Relaxed surfaces of NiCaCo2O6 (R-3)

Miller indices refer to the conventional cell with roughly a = 4.8 Å, c = 16.4 Å. A slab's termination, or an adsorbate's site, needn't be the most stable one. Unless it was free, the lattice is the bulk crystal's, which may come from another functional.

A (2-1-16) slab (6 Ca, 12 Co, 6 Ni and 36 O atoms), relaxed in r2SCAN+rVV10 with the first 20 atoms held:
60
Lattice="7.8111 0 0 -2.973 7.7993 0 0 0 24.2186" pbc="T T F"
O 3.638 2.884 11.129
O 4.66 0.319 11.177
Ni 2.973 1.133 11.204
Ca 6.879 1.133 11.204
O 1.286 1.948 11.232
Co 1.939 3.717 11.245
O 0.28 4.612 11.242
O 2.694 5.454 11.167
Co 1.034 6.349 11.164
O -0.665 7.182 11.28
O 3.638 7.35 12.939
O 5.667 2.121 12.977
Co 4.007 3.016 12.974
O 4.66 4.785 12.987
Ca -0.933 5.6 13.014
Ni 2.973 5.6 13.014
O 1.286 6.414 13.042
Co 4.912 0.384 13.054
O 3.253 1.279 13.052
O 2.308 3.849 13.089
O 0.606 1.706 7.505
O -1.28 6.99 7.537
O 6.133 0.818 7.613
O 5.165 3.483 7.632
O -0.331 4.299 7.557
Co -1.968 5.191 7.602
O 4.221 6.048 7.617
Ni 4.793 7.774 7.647
Co 6.749 2.569 7.676
Ca 4.053 0.055 7.773
Co 1.021 1.871 9.341
Ca 3.841 4.437 9.273
O 0.667 6.217 9.313
O 2.696 0.988 9.351
O -0.663 2.71 9.444
O 1.666 3.64 9.369
Ni -0.008 4.462 9.381
O -1.696 5.288 9.406
Co -1.039 7.047 9.429
O 0.302 0.14 9.46
O -0.169 1.445 14.813
Ni 5.954 2.271 14.837
O 4.28 3.093 14.85
O -1.202 4.023 14.774
O -2.167 6.593 14.759
Co 4.012 7.485 14.79
O 5.279 0.516 14.906
Ca 2.105 2.296 14.946
Co 4.925 4.862 14.877
O 3.25 5.745 14.868
Ca 1.893 6.678 16.446
Co -0.802 4.164 16.543
O 1.725 0.685 16.602
Co 0.103 1.541 16.616
O 0.781 3.25 16.587
O -0.187 5.915 16.606
Ni -1.82 6.758 16.572
O 6.277 2.434 16.662
O 5.34 5.026 16.714
O 4.253 7.542 16.682

A (10-14) slab (4 Ca, 8 Co, 4 Ni and 24 O atoms), relaxed in r2SCAN+rVV10 with the first 16 atoms held:
40
Lattice="4.819 0 0 0 7.8111 0 0 0 26.3495" pbc="T T F"
O 0.815 7.368 10.983
O 1.644 5.016 11.43
Ca 2.409 2.798 11.71
Ni 2.409 6.703 11.71
O 3.175 0.579 11.991
O 4.004 6.038 12.437
Co 0 7.737 12.643
O 0.829 1.585 12.982
O 1.581 6.983 13.368
Co 2.409 0.831 13.706
O 3.225 2.53 13.912
O 4.054 0.178 14.359
Ni 0 1.865 14.639
Ca 0 5.771 14.639
O 0.765 3.552 14.919
O 1.594 1.2 15.366
O 1.855 0.919 7.743
O 3.231 4.172 8.087
Co 2.52 2.391 8.174
O 4.123 2.017 8.738
Ca 0.114 7.69 8.753
Ni 4.818 3.663 8.852
O 0.761 5.389 9.037
O 1.603 3.035 9.56
Co 2.412 4.74 9.718
O 3.242 6.412 10.039
O 3.973 4.044 10.523
Co 4.814 5.667 10.77
Co 2.414 2.902 15.58
O 3.255 4.524 15.827
O 3.986 2.156 16.311
Co 4.816 3.828 16.631
O 0.806 5.533 16.789
O 1.649 3.179 17.313
Ni 2.411 4.905 17.497
Ca 2.295 0.878 17.596
O 3.105 6.551 17.611
Co 4.708 6.177 18.175
O 3.998 4.396 18.262
O 0.555 7.649 18.607

A (2-1-13) slab (10 Ca, 20 Co, 10 Ni and 60 O atoms), relaxed in r2SCAN+rVV10 with the first 34 atoms held:
100
Lattice="6.1474 0 0 -2.3697 16.2604 0 0 0 26.049" pbc="T T F"
O 1.494 1.089 11.123
O 3.383 9.219 11.123
O 2.134 3.751 11.169
O 2.783 6.524 11.181
O 4.022 11.881 11.169
O -1.475 14.654 11.181
Ca 4.963 5.988 11.922
Ca 0.704 14.118 11.922
O 5.903 0.094 12.674
O 0.394 2.757 12.72
O 0.994 5.452 12.662
O 1.644 8.225 12.674
O 2.283 10.887 12.72
O 2.883 13.582 12.662
Co 1.313 1.123 13
Ni 1.889 3.846 13.025
Co 2.464 6.568 13.049
Co 3.202 9.253 13
Ni 3.778 11.976 13.025
Co -1.794 14.699 13.049
O 3.383 4.935 13.329
O -0.875 13.065 13.329
O 2.783 2.239 13.387
O 4.022 7.597 13.375
O -1.475 10.37 13.387
O -0.236 15.727 13.375
Ca 4.963 1.703 14.127
Ca 0.704 9.834 14.127
O 0.994 1.167 14.868
O 1.644 3.94 14.88
O 2.283 6.603 14.926
O 2.883 9.298 14.868
O 3.533 12.07 14.88
O -1.975 14.733 14.926
O 1.14 13.991 8.074
O 3.991 0.513 8.34
O 4.691 3.185 8.28
O -0.792 5.913 8.292
O -0.15 8.623 8.26
O 0.434 11.305 8.304
Co 5.466 1.603 8.647
Co 1.255 9.69 8.639
Ni 1.854 12.392 8.594
Ni -0.077 4.334 8.666
Co 0.55 6.994 8.677
Co 2.407 15.16 8.651
Ca -0.809 14.464 8.799
O 0.842 2.677 8.949
O 1.447 5.357 8.917
O 3.383 13.474 8.881
O -2.177 16.209 8.95
O 2.107 8.068 8.962
O 2.76 10.806 8.959
Ca 3.007 2.297 9.508
Ca -1.266 10.155 9.524
O 0.99 9.74 10.445
O 5.239 1.629 10.456
O -0.239 4.369 10.512
O 0.417 7.037 10.491
O 1.633 12.513 10.509
O 2.269 15.145 10.473
Ni 6.124 0.03 10.824
Co 0.572 2.727 10.84
Co 1.317 5.403 10.787
Ni 1.897 8.13 10.803
Co 2.455 10.854 10.842
Co 3.176 13.519 10.789
Co 3.206 4.964 15.209
Ni 3.801 7.662 15.225
Co -1.047 13.098 15.207
Ni -0.489 15.822 15.246
Co 2.46 2.288 15.262
Co 4.38 10.433 15.26
O 4.016 3.323 15.537
O -0.225 11.438 15.54
O 3.36 0.655 15.558
O 4.686 6.063 15.593
O -0.861 8.806 15.576
O 0.418 14.212 15.604
Ca 0.771 5.394 16.541
Ca 2.674 13.796 16.525
O 2.331 2.335 17.132
O 2.936 5.015 17.1
O 3.585 7.743 17.099
O -1.352 13.145 17.09
O -0.699 15.884 17.087
Ca 2.217 9.488 17.25
O 4.173 10.477 17.168
Co 3.228 0.697 17.372
Ni 3.855 3.357 17.383
Co 4.459 6.088 17.402
Co -0.999 8.791 17.398
Co 0.153 14.262 17.41
Ni -0.446 11.56 17.455
O -0.214 7.179 17.709
O 0.974 12.647 17.745
O 4.57 1.778 17.757
O 5.234 4.506 17.769
O 1.558 15.329 17.789
O 0.268 9.96 17.976

A (0001) slab (6 Ca, 12 Co, 6 Ni and 36 O atoms), relaxed in r2SCAN+rVV10 with the first 22 atoms held:
60
Lattice="4.819 0 0 0 8.3467 0 0 0 31.4652" pbc="T T F"
Ca 0 2.782 12.992
Ca 2.409 6.956 12.992
O 4.054 1.399 14.748
O 1.581 2.811 14.748
O 4.004 4.137 14.748
O 1.644 5.572 14.748
O 3.99 6.984 14.748
O 1.594 8.31 14.748
Ni 0 0 15.733
Co 2.409 1.391 15.672
Ni 2.409 4.173 15.733
Co 0 5.564 15.672
Co 0 2.782 15.793
Co 2.409 6.956 15.793
O 3.225 0.037 16.717
O 0.829 1.362 16.717
O 3.175 2.775 16.717
O 0.815 4.21 16.717
O 3.238 5.536 16.717
O 0.765 6.948 16.717
Ca 2.409 1.391 18.473
Ca 0 5.564 18.473
Ca 4.814 8.336 7.813
O 1.593 0.024 9.248
O 3.994 1.352 9.259
O 1.624 2.759 9.254
O 4.015 4.204 9.26
O 1.578 5.564 9.261
O 4.042 6.964 9.27
Co 0.006 2.798 10.174
Co 2.413 4.174 10.213
Ni 0.003 5.548 10.248
Co 2.394 6.939 10.208
Ni 2.397 1.408 10.262
Co 4.813 8.345 10.365
O 0.818 1.429 11.249
O 3.222 2.773 11.205
O 0.776 4.164 11.202
O 3.199 5.578 11.217
O 0.828 6.933 11.261
O 3.183 8.338 11.263
O 1.636 0.009 20.203
O 3.991 1.414 20.204
O 1.62 2.769 20.248
O 4.001 6.918 20.216
O 4.043 4.183 20.263
O 1.597 5.574 20.26
Co 0.006 0.001 21.1
Ni 4.816 2.799 21.218
Ni 2.422 6.939 21.203
Co 2.425 1.407 21.257
Co 2.406 4.172 21.252
Co 4.813 5.548 21.291
O 0.777 1.383 22.195
O 3.24 2.783 22.204
O 0.804 4.142 22.205
O 3.195 5.587 22.211
O 0.825 6.995 22.206
O 3.226 8.323 22.218
Ca 0.005 0.011 23.653
